Relaxed structures: amorphous In80Si13Zn7 oxide

A learned potential made each cell by melting and quenching, and DFT then relaxed it at 0 K.

A cell of the glass, with its volume free (In32O61Si5Zn3), relaxed in r2SCAN+rVV10:
101
Lattice="11.1328 0 0 0 11.1328 0 0 0 11.1328" pbc="T T T"
O 9.18 3.54 0.028
O 6.405 1.796 0.137
In 8.782 5.577 0.103
Si 0.747 5.19 0.535
O 2.853 9.891 0.484
O 3.283 1.875 0.686
O 4.416 6.713 0.656
In 2.655 7.877 0.729
O 10.452 9.868 0.737
In 8.738 8.544 0.939
O 9.304 0.95 1.292
In 7.131 0.211 1.53
O 0.764 0.933 1.489
O 1.684 6.194 1.456
In 6.426 3.33 1.636
O 8.949 6.688 1.838
Si 10.594 11.128 1.807
In 3.306 0.209 1.905
O 0.074 4.439 1.874
In 9.707 2.965 1.989
O 5.24 10.551 2.127
O 4.732 3.935 2.524
O 7.765 9.528 2.504
In 4.328 5.919 2.625
O 8.037 4.148 2.707
O 3.572 7.934 2.765
O 6.884 1.696 2.993
In 5.772 8.787 3.041
O 6.13 6.788 3.283
O 10.399 10.676 3.327
O 2.355 10.077 3.433
In 0.955 5.627 3.51
In 8.103 6.124 3.717
O 3.775 1.347 3.762
Si 2.579 8.544 3.929
O 9.99 2.536 4.026
O 2.886 5.145 4.048
O 1.173 7.736 3.999
In 3.825 3.334 4.417
Zn 8.45 9.647 4.406
O 8.979 7.802 4.501
In 7.906 2.953 4.604
In 5.794 0.817 4.659
O 6.331 9.857 4.779
Zn 2.853 0.04 4.909
In 10.524 0.808 4.991
O 10.989 5.682 5.22
O 5.767 2.978 5.272
O 3.468 8.464 5.289
O 8.278 4.816 5.39
O 7.844 1.024 5.46
In 10.672 7.77 5.579
O 1.311 0.497 5.921
O 9.769 10.051 5.92
O 4.379 0.132 6.241
O 3.312 3.1 6.613
O 6.805 7.546 6.582
In 5.413 9.32 6.585
In 9.824 4.889 6.778
O 4.571 5.966 6.878
In 2.869 7.314 6.989
O 0.942 8.388 6.986
Zn 8.363 0.217 7.104
O 10.211 1.169 7.187
In 5.292 3.664 7.242
In 2.882 1.109 7.431
In 0.21 10.315 7.39
Si 6.045 6.404 7.455
O 0.375 3.459 7.61
O 9.735 6.838 7.631
O 6.799 4.995 7.79
O 7.106 9.94 7.822
O 1.588 6.002 7.918
O 3.997 8.752 7.962
Si 10.443 2.403 8.244
O 9.136 3.423 8.225
In 2.232 4.178 8.442
In 8.154 8.139 8.38
O 5.999 2.252 8.624
O 1.699 10.949 8.62
O 6.04 7.183 8.924
O 10.045 9.382 8.875
In 0.216 7.339 8.959
O 8.292 0.972 9.062
O 2.577 2.244 9.14
O 4.241 4.289 9.294
In 6.468 0.012 9.431
O 4.466 0.173 9.447
In 3.068 9.736 9.537
O 10.831 1.666 9.679
In 7.686 2.98 9.707
O 1.933 7.968 9.916
In 4.476 2.249 10.166
In 5.278 5.809 10.22
In 9.628 10.996 10.198
O 8.455 7.422 10.322
O 1.486 4.111 10.724
O 10.874 6.056 10.717
In 1.409 1.996 10.897
O 7.679 10.184 10.93
O 6.779 4.612 11.007

A cell of the glass, with its volume free (In32O61Si5Zn3), relaxed in r2SCAN+rVV10:
101
Lattice="11.0853 0 0 0 11.0853 0 0 0 11.0853" pbc="T T T"
Si 6.341 7.117 0.024
O 0.432 3.497 0.111
In 9.384 10.389 0.268
Si 3.799 1.702 0.374
O 8.419 3.117 0.356
O 4.06 3.33 0.359
In 3.112 7.368 0.362
In 5.422 10.066 0.566
In 0.704 1.519 0.818
O 6.728 5.696 0.775
O 3.474 9.394 0.773
O 7.36 10.919 0.866
In 0.491 5.525 1.045
O 6.095 8.166 1.275
O 9.863 1.062 1.546
O 1.473 7.347 1.673
O 3.532 1.029 1.809
O 6.316 2.409 1.918
In 5.148 4.306 1.88
O 4.039 6.158 1.998
O 9.377 9.45 2.134
O 9.999 6.404 2.157
In 8.374 2.29 2.368
In 8.102 5.858 2.463
O 0.902 10.03 2.452
In 10.914 8.201 2.744
In 2.933 10.09 2.682
O 1.501 4.779 2.764
O 5.457 10.429 2.758
O 1.014 1.731 2.873
In 7.505 9.855 2.911
In 5.431 7.227 3.175
In 10.688 0.265 3.404
In 5.009 1.315 3.391
O 8.778 4.044 3.459
O 6.267 5.206 3.48
In 2.443 6.5 3.491
O 7.466 7.679 3.46
O 4.187 3.274 3.592
In 2.081 3.172 3.83
O 3.761 8.366 3.798
O 8.598 0.667 3.861
O 0.886 7.495 4.406
O 3.469 0.061 4.559
Zn 5.977 3.764 4.8
O 6.809 9.729 5.003
O 6.11 1.829 5.083
Si 9.08 4.402 5.054
O 9.671 8.942 5.101
O 3.344 5.635 5.184
O 9.058 6.047 5.284
In 4.733 9.548 5.304
O 0.459 10.862 5.283
O 10.531 3.82 5.382
In 7.739 7.83 5.545
In 7.622 0.546 5.723
O 5.543 7.21 5.668
O 1.99 2.699 5.849
O 7.838 3.754 5.905
In 10.839 7.064 5.995
Si 10.5 9.935 6.139
Si 4.448 6.11 6.248
In 2.331 0.513 6.356
O 5.203 4.626 6.635
Zn 3.607 3.376 6.908
O 9.427 10.957 6.876
In 0.579 3.856 7.069
O 0.135 8.853 7.139
O 3.865 9.894 7.149
O 6.746 10.892 7.39
O 3.709 1.605 7.529
O 8.213 7.955 7.532
O 0.267 5.929 7.605
O 3.761 6.718 7.586
In 6.962 3.999 7.782
O 1.038 0.171 7.958
O 2.354 4.225 8.182
In 5.167 0.585 8.402
O 10.406 2.911 8.443
In 10.276 0.899 8.611
Zn 1.945 6.285 8.614
In 4.249 8.438 8.644
In 7.736 9.623 8.729
O 8.278 5.064 8.833
O 6.362 2.407 8.875
In 0.782 9.523 9.138
In 9.174 6.966 9.17
O 2.293 8.179 9.435
O 5.629 9.778 9.485
O 8.485 0.394 9.63
O 9.835 8.988 9.67
In 9.658 4.001 10.074
In 2.315 3.721 10.164
O 7.509 7.776 10.207
O 4.928 7.059 10.264
O 10.353 5.899 10.445
O 0.102 0.052 10.476
O 2.422 1.621 10.587
O 2.139 5.715 10.576
O 5.016 0.94 10.681
In 7.083 1.71 10.75

A cell of the glass, with its volume free (In32O61Si5Zn3), relaxed in r2SCAN+rVV10:
101
Lattice="10.9822 0 0 0 10.9822 0 0 0 10.9822" pbc="T T T"
O 4.437 5.354 0.024
O 8.772 9.775 0.086
O 2.847 10.832 0.148
O 1.783 2.975 0.368
Si 3.319 6.531 0.424
O 10.314 6.653 0.448
Zn 6.99 9.477 0.424
O 1.915 5.703 0.519
In 6.411 5.969 0.619
In 10.373 8.74 0.745
In 4.709 0.374 0.792
In 7.102 2.689 0.791
O 10.545 0.78 1.088
In 1.582 1.1 1.17
O 6.705 0.679 1.302
O 6.346 8.08 1.698
O 3.653 7.104 1.903
O 1.086 8.845 1.853
O 3.79 2.024 2.036
In 1.608 4.138 2.041
O 5.796 3.892 2.201
O 7.879 5.777 2.153
In 10.081 6.078 2.47
O 8.083 2.439 2.769
O 9.518 8.035 2.787
O 1.995 0.139 2.937
Si 4.493 3.207 2.929
O 4.97 10.561 2.912
In 9.857 1.266 3.008
Zn 7.627 7.552 3.021
O 0.455 2.769 3.131
In 4.819 8.507 3.13
Si 1.535 9.573 3.184
O 3.338 4.301 3.265
O 0.978 5.69 3.302
In 6.848 0.59 3.409
In 7.498 4.284 3.541
O 8.65 10.542 3.47
Zn 3.659 0.701 3.848
In 2.823 6.433 3.818
O 2.792 8.76 3.884
O 5.048 2.343 4.225
O 9.496 4.836 4.167
O 4.843 6.673 4.24
O 0.437 9.748 4.381
In 9.455 8.975 4.693
O 7.814 7.429 4.988
O 10.031 1.566 5.138
In 0.027 3.551 5.112
O 5.174 9.073 5.425
O 7.024 0.914 5.474
O 6.852 4.721 5.454
O 2.878 0.259 5.559
In 0.613 0.297 5.904
O 2.239 7.239 5.911
O 10.421 7.164 5.93
In 5.932 7.013 5.965
In 8.811 5.65 6.056
In 3.109 9.17 6.132
In 6.028 2.838 6.161
O 1.243 5.054 6.258
O 1.283 2.324 6.396
Si 0.84 6.617 6.535
O 9.712 10.073 6.461
In 8.761 1.122 6.832
O 4.188 3.616 6.799
In 6.138 10.302 6.767
O 9.811 3.972 6.916
In 3.239 1.764 6.997
In 3.19 5.309 7.298
O 1.358 9.849 7.303
O 5.161 1.124 7.401
O 4.593 6.729 7.559
O 6.771 8.25 7.61
O 7.409 2.659 7.708
O 7.795 5.851 7.945
In 10.55 8.959 8.047
O 3.931 9.683 8.014
O 0.794 6.989 8.143
O 7.64 10.819 8.125
O 10.341 1.211 8.306
In 0.565 2.958 8.316
Si 7.686 7.341 8.647
O 2.363 1.649 8.907
In 8.473 3.953 8.938
O 2.177 4.487 8.916
O 9.167 7.817 8.967
In 4.915 8.259 9.146
In 6.407 1.144 9.154
In 2.258 10.43 9.202
O 10.42 4.101 9.655
In 0.525 5.828 9.92
O 0.275 9.807 9.887
O 6.703 7.331 9.982
In 9.646 0.435 10.163
O 8.184 1.919 10.151
In 3.451 3.361 10.173
O 5.604 10.129 10.215
O 3.277 7.663 10.257
O 5.148 2.21 10.492
O 7.354 4.419 10.652

A cell of the glass, with its volume free (In32O62Si6Zn2), relaxed in r2SCAN+rVV10:
102
Lattice="10.9875 0 0 0 10.9875 0 0 0 10.9875" pbc="T T T"
O 3.538 1.685 0.086
In 4.702 7.632 0.065
In 7.619 2.979 0.191
O 2.056 4.115 0.279
O 6.444 6.261 0.326
O 4.657 9.793 0.505
In 9.425 0.411 0.577
O 8.128 9.665 0.561
O 3.589 6.126 1.165
In 8.43 6.737 1.21
In 0.169 3.759 1.339
O 7.386 1.259 1.46
O 9.532 5.024 1.553
O 10.208 7.909 1.633
In 5.213 4.944 1.698
In 0.753 9.524 1.775
In 6.613 10.241 1.792
Zn 2.978 1.913 1.906
O 7.048 3.966 2.008
O 2.316 8.197 2.091
O 2.08 0.181 2.359
O 5.63 8.406 2.419
In 3.723 9.749 2.426
O 9.828 2.544 2.487
O 10.213 10.813 2.456
O 4.306 3.217 2.684
In 6.062 2.187 2.831
O 1.583 2.916 2.914
O 5.23 0.285 3.111
O 7.893 7.272 3.18
In 8.726 4.091 3.314
In 0.325 1.345 3.421
O 5.568 6.037 3.511
In 1.348 6.797 3.506
Si 6.314 7.486 3.596
O 7.764 10.071 3.644
In 9.363 8.774 3.69
O 0.408 8.738 3.832
O 2.834 5.421 3.854
O 10.704 5.515 4.025
O 7.289 2.71 4.422
In 3.13 3.48 4.524
O 3.687 9.431 4.475
In 8.112 0.767 4.734
In 4.125 6.468 5.143
O 6.001 7.979 5.112
O 9.907 1.656 5.211
O 8.449 4.979 5.218
In 1.784 9.377 5.184
O 1.026 0.438 5.326
In 4.934 10.805 5.326
O 3.734 1.569 5.385
Si 9.87 5.798 5.393
O 9.652 7.403 5.516
O 2.117 7.342 5.582
O 4.713 4.398 5.846
O 9.69 10.131 5.909
O 6.647 0.58 6.106
Si 10.56 0.494 6.163
O 1.664 3.235 6.187
In 6.888 3.821 6.249
O 10.639 5.135 6.682
In 2.398 1.257 6.872
O 2.023 9.803 7.136
Si 1.004 4.37 7.178
O 4.355 6.97 7.199
In 6.018 8.284 7.299
In 9.279 8.441 7.282
O 4.87 10.043 7.348
O 8.146 2.467 7.355
O 2.127 5.445 7.585
O 7.698 7.065 7.59
O 10.817 0.818 7.734
In 2.36 7.615 7.77
In 4.225 4.923 7.96
In 7.181 0.745 8.126
O 6.267 4.577 8.113
O 7.886 9.765 8.176
O 0.061 8.231 8.413
O 0.56 3.52 8.512
In 9.667 2.666 8.798
O 2.414 0.742 8.87
O 3.719 3.068 8.89
In 0.994 10.16 8.917
In 7.471 5.79 9.266
O 5.479 1.063 9.393
In 4.246 10.22 9.369
O 5.739 8.454 9.454
O 2.684 8.787 9.551
O 3.578 5.996 9.719
O 8.437 1.327 9.902
In 1.81 2.469 9.929
O 8.682 4.2 9.901
Zn 7.58 8.943 9.909
Si 4.646 2.328 10.044
O 8.747 7.263 10.162
In 10.728 7.793 10.49
O 5.576 3.382 10.843
O 0.017 9.978 10.75
O 10.939 2.13 10.871
Si 2.542 5.666 10.944
O 1.139 6.416 10.887

A cell of the glass, with its volume free (In32O61Si5Zn3), relaxed in r2SCAN+rVV10:
101
Lattice="11.0043 0 0 0 11.0043 0 0 0 11.0043" pbc="T T T"
Si 2.543 3.542 0.181
O 5.935 4.773 0.159
O 3.261 9.806 0.285
O 8.986 4.183 0.483
O 2.768 1.969 0.594
O 5.435 7.999 0.636
In 1.629 8.058 0.61
In 10.544 10.463 0.644
In 7.448 8.971 0.735
In 9.35 6.18 0.803
O 6.749 1.669 0.986
In 10.41 2.721 1.146
In 4.439 6.161 1.141
O 3.079 4.488 1.377
In 7.221 3.6 1.455
In 4.688 9.856 1.728
O 8.923 10.062 1.931
O 8.112 7.353 1.977
O 0.347 8.911 1.953
O 0.446 0.61 2.245
O 2.533 7.03 2.323
O 9.003 2.244 2.629
In 1.441 5.224 2.574
O 6.448 9.786 2.634
In 2.261 1.646 2.677
O 0.801 3.228 2.654
O 10.485 5.972 2.675
In 7.655 0.505 2.858
O 5.057 6.387 3.113
O 3.343 10.799 3.075
In 9.54 8.303 3.211
O 7.446 4.581 3.256
Zn 6.861 6.633 3.442
In 1.319 9.93 3.644
O 6.175 1.717 3.668
O 3.675 2.565 3.879
In 10.45 1.746 4.171
In 9.404 4.96 4.18
In 3.462 7.061 4.331
Zn 4.704 0.734 4.418
O 2.558 4.987 4.398
O 8.418 6.958 4.546
O 10.512 9.329 4.637
O 1.22 0.81 4.748
O 8.783 0.581 4.771
In 6.687 3.277 4.855
Si 3.449 3.69 5.009
O 2.104 8.48 4.975
O 10.637 3.589 5.139
O 4.927 4.241 5.484
O 6.542 10.458 5.492
O 4.934 7.65 5.676
O 10.765 6.257 5.838
O 8.04 4.475 5.918
Si 7.757 0.362 6.037
O 3.915 0.133 6.06
O 2.497 3.051 6.189
In 1.124 4.728 6.216
In 0.358 8.293 6.206
O 7.247 1.877 6.463
In 2.097 0.869 6.626
In 8.663 6.408 6.57
In 5.052 9.504 6.579
O 3.019 5.773 6.823
In 5.186 5.937 6.889
O 8.462 10.612 7.319
O 0.858 10.115 7.374
O 6.984 7.031 7.529
O 9.694 7.952 7.673
In 8.101 3.331 7.778
O 9.925 2.283 7.922
O 6.208 4.245 8.221
O 0.836 4.844 8.342
O 1.36 7.702 8.28
In 7.93 8.827 8.501
O 5.903 9.395 8.456
O 1.955 1.459 8.627
O 8.882 5.208 8.56
Si 1.52 9.312 8.634
O 3.127 9.71 8.639
In 2.733 5.891 8.851
O 4.837 6.532 8.919
In 10.561 6.472 8.916
In 9.255 0.616 8.99
In 0.507 2.873 9.079
O 7.486 1.63 9.467
In 6.887 5.872 9.455
Zn 5.099 3.479 9.565
O 3.243 3.967 9.779
In 4.554 8.505 9.791
O 4.948 1.569 9.913
In 3.123 0.499 10.051
O 0.897 9.617 10.112
O 8.923 9.915 10.14
O 8.062 7.372 10.281
Si 6.385 1.039 10.518
O 10.534 1.341 10.564
O 3.039 6.984 10.608
O 0.931 3.764 10.946
O 0.069 6.756 10.869
O 6.127 10.475 10.884

A cell of the glass, with its volume free (In32O61Si5Zn3), relaxed in r2SCAN+rVV10:
101
Lattice="10.9188 0 0 0 10.9188 0 0 0 10.9188" pbc="T T T"
In 9.971 3.605 0.054
In 8.417 6.718 0.136
O 3.687 7.857 0.127
O 8.763 2.007 0.26
O 10.129 5.61 0.304
In 0.502 9.966 0.278
O 1.061 3.027 0.399
O 3.901 2.434 0.62
In 2.874 4.312 0.778
Si 9.05 0.626 0.988
O 1.863 6.215 1.001
O 6.662 7.49 1.163
O 4.874 5.032 1.279
In 5.777 3.102 1.502
In 3.752 0.159 1.576
O 9.573 7.85 1.618
O 10.575 0.576 1.659
O 7.655 5.034 2.01
O 1.609 9.524 2.012
O 7.977 0.071 2.08
In 0.035 6.257 2.12
In 7.925 8.896 2.125
In 2.995 7.891 2.178
O 9.916 3.799 2.37
In 0.739 2.573 2.549
Zn 6.051 6.058 2.615
O 5.116 1.316 2.738
O 7.441 2.559 2.704
O 1.906 4.285 2.787
O 4.372 9.387 2.81
O 2.356 1.239 2.863
Si 8.359 3.882 2.898
O 4.2 6.639 3.45
O 1.423 7.287 3.503
In 0.887 10.691 3.603
In 6.811 0.644 3.687
O 7.187 9.377 3.98
O 4.918 3.723 4.088
In 3.148 4.93 4.249
O 10.169 6.561 4.215
O 0.002 1.76 4.349
In 3.804 1.734 4.415
In 5.378 8.26 4.389
O 8.355 4.056 4.541
O 6.693 6.444 4.522
O 10.522 9.218 4.522
Si 0.346 7.718 4.653
O 2.156 0.126 5.293
O 8.155 0.781 5.311
O 5.318 0.637 5.463
In 5.854 4.808 5.633
In 8.8 5.883 5.563
In 9.467 2.545 5.698
O 2.69 3.073 5.667
In 8.575 9.611 5.748
O 3.951 8.625 5.879
Zn 1.319 1.797 5.965
O 1.151 7.683 6.069
O 3.797 5.468 6.238
O 6.705 8.827 6.427
O 10.304 4.491 6.47
O 9.113 7.715 6.633
In 6.587 1.678 6.731
Zn 3.057 7.082 6.761
In 2.118 9.581 6.759
O 7.308 5.523 7.028
O 10.712 1.431 7.067
In 5.131 9.975 7.053
O 8.149 2.766 7.281
O 5.484 3.474 7.289
O 0.221 9.81 7.556
In 3.317 3.951 7.702
In 7.136 7.383 7.925
O 8.793 10.594 7.915
Si 10.814 4.551 8.028
O 3.431 10.598 8.015
Si 10.323 0.219 8.069
O 1.185 3.589 8.325
In 10.4 7.963 8.287
O 6.193 0.473 8.37
O 0.416 6.067 8.4
O 2.722 8.011 8.38
O 3.406 2.19 8.706
In 7.314 4.044 8.686
O 9.538 4.17 9.005
O 5.748 8.627 8.991
O 8.526 8.062 9.357
O 10.906 0.62 9.545
In 7.37 10.021 9.534
O 3.448 5.23 9.627
In 1.725 1.777 9.738
O 6.903 5.903 9.668
In 3.81 9.466 9.737
In 5.026 1.625 9.796
In 1.912 6.77 9.884
O 0.47 8.281 10.095
O 6.388 3.084 10.311
In 5.143 6.435 10.614
O 2.424 10.891 10.737
O 8.942 10.246 10.895
O 5.234 10.726 10.854
